Relaxed surfaces of LuMgZn2 (Fm-3m)

Miller indices refer to the conventional cell with roughly a = 6.7 Å. A slab's termination, or an adsorbate's site, needn't be the most stable one. Unless it was free, the lattice is the bulk crystal's, which may come from another functional.

A (110) slab (7 Lu, 7 Mg and 14 Zn atoms), relaxed in r2SCAN:
28
Lattice="4.7201 0 0 0 6.6752 0 0 0 29.4002" pbc="T T F"
Lu 0 0 7.592
Zn 2.36 1.646 7.591
Mg 0 3.338 7.593
Zn 2.36 5.03 7.591
Zn 0 1.664 9.948
Zn 0 5.011 9.948
Mg 2.36 0 9.999
Lu 2.36 3.338 9.964
Lu 0 0 12.337
Zn 2.36 1.677 12.344
Mg 0 3.338 12.326
Zn 2.36 4.998 12.344
Mg 2.36 0 14.7
Zn 0 1.665 14.7
Lu 2.36 3.338 14.7
Zn 0 5.01 14.7
Lu 0 0 17.063
Zn 2.36 1.677 17.057
Mg 0 3.338 17.074
Zn 2.36 4.998 17.057
Mg 2.36 0 19.402
Lu 2.36 3.338 19.436
Zn 0 1.664 19.452
Zn 0 5.011 19.452
Lu 0 0 21.808
Zn 2.36 1.646 21.81
Mg 0 3.338 21.807
Zn 2.36 5.03 21.81

A (331) slab (14 Lu, 14 Mg and 28 Zn atoms), relaxed in r2SCAN:
56
Lattice="9.4401 0 0 2.36 10.2871 0 0 0 25.9597" pbc="T T F"
Mg 4.725 3.175 7.728
Zn 2.347 1.608 8.116
Zn 7.055 1.505 8.158
Lu 4.661 0.021 8.362
Lu 2.389 10.228 8.358
Zn 9.415 8.777 8.743
Zn 4.716 8.578 8.755
Mg 2.285 7.031 9.108
Mg 7.141 7.066 9.131
Zn 4.728 5.611 9.175
Zn 9.446 5.331 9.591
Zn 9.44 2.354 9.846
Lu 2.478 3.814 9.915
Lu 6.968 3.813 9.889
Zn 4.717 2.037 10.436
Mg 2.331 0.523 10.699
Mg 7.105 0.549 10.741
Zn 2.369 9.154 11.04
Zn 7.07 9.29 11.058
Lu 4.736 7.551 11.433
Lu 9.419 7.591 11.405
Zn 2.332 5.979 11.81
Zn 7.102 5.928 11.863
Mg 4.715 4.346 12.224
Mg 9.447 4.295 12.209
Zn 2.423 2.714 12.599
Zn 7.017 2.739 12.582
Lu 9.446 1.135 12.824
Lu 4.714 1.031 13.136
Zn 4.657 9.739 13.361
Zn 9.503 9.714 13.377
Mg 2.365 8.107 13.736
Mg 7.074 8.157 13.75
Zn 4.748 6.474 14.149
Zn 9.418 6.525 14.097
Lu 2.344 4.902 14.526
Lu 7.102 4.861 14.555
Zn 9.45 3.163 14.902
Zn 4.711 3.299 14.92
Mg 7.055 1.617 15.218
Mg 2.389 1.643 15.261
Zn 9.443 0.129 15.524
Lu 4.602 8.639 16.045
Lu 9.553 8.64 16.071
Zn 7.08 10.099 16.113
Zn 7.074 7.122 16.368
Mg 9.379 5.387 16.829
Zn 2.352 6.842 16.784
Mg 4.795 5.422 16.851
Zn 7.106 3.675 17.216
Zn 2.364 3.874 17.205
Lu 9.5 2.145 17.598
Lu 4.691 2.225 17.602
Zn 2.373 0.557 17.844
Zn 7.105 0.66 17.801
Mg 2.355 9.278 18.232

A (111) slab (8 Lu, 8 Mg and 16 Zn atoms), relaxed in r2SCAN:
32
Lattice="4.7201 0 0 0 8.1754 0 0 0 30.6556" pbc="T T F"
Mg 0 2.731 7.741
Zn 2.36 1.363 8.541
Zn 0 5.417 8.741
Lu 0 0.031 9.529
Lu 2.36 4.041 9.512
Zn 2.36 6.793 10.216
Zn 0 2.73 10.579
Mg 2.36 1.326 11.454
Mg 0 5.476 11.5
Zn 0 0.035 12.445
Zn 2.36 4.041 12.426
Lu 2.36 6.793 13.328
Lu 0 2.736 13.435
Zn 2.36 1.329 14.328
Zn 0 5.471 14.421
Mg 0 0.004 15.323
Mg 2.36 4.083 15.333
Zn 2.36 6.792 16.234
Zn 0 2.759 16.328
Lu 2.36 1.352 17.22
Lu 0 5.47 17.328
Zn 0 0.047 18.229
Zn 2.36 4.052 18.211
Mg 0 2.762 19.202
Mg 2.36 6.787 19.156
Zn 2.36 1.358 20.077
Zn 0 5.47 20.44
Lu 0 0.047 21.143
Lu 2.36 4.057 21.126
Zn 2.36 6.846 21.914
Zn 0 2.725 22.115
Mg 2.36 1.357 22.915

A (211) slab (8 Lu, 8 Mg and 16 Zn atoms), relaxed in r2SCAN:
32
Lattice="4.7201 0 0 0 11.5617 0 0 0 24.7779" pbc="T T F"
Mg 0 5.834 7.701
Lu 0 11.556 7.674
Zn 0 2.912 7.752
Zn 0 8.695 7.815
Zn 2.36 4.629 8.609
Zn 2.36 10.4 8.738
Mg 2.36 1.837 8.896
Lu 2.36 7.577 8.988
Lu 0 3.92 10.336
Zn 0 1.044 10.371
Mg 0 9.642 10.391
Zn 0 6.823 10.486
Zn 2.36 2.82 11.642
Lu 2.36 11.508 11.57
Mg 2.36 5.742 11.724
Zn 2.36 8.576 11.709
Mg 0 1.966 13.054
Zn 0 4.888 13.136
Zn 0 10.694 13.069
Lu 0 7.761 13.208
Zn 2.36 0.885 14.292
Lu 2.36 3.787 14.442
Zn 2.36 6.664 14.407
Mg 2.36 9.627 14.387
Lu 0 0.131 15.79
Mg 0 5.871 15.882
Zn 0 8.869 16.04
Zn 0 3.079 16.169
Zn 2.36 4.796 17.026
Zn 2.36 10.574 16.963
Mg 2.36 1.873 17.077
Lu 2.36 7.714 17.104
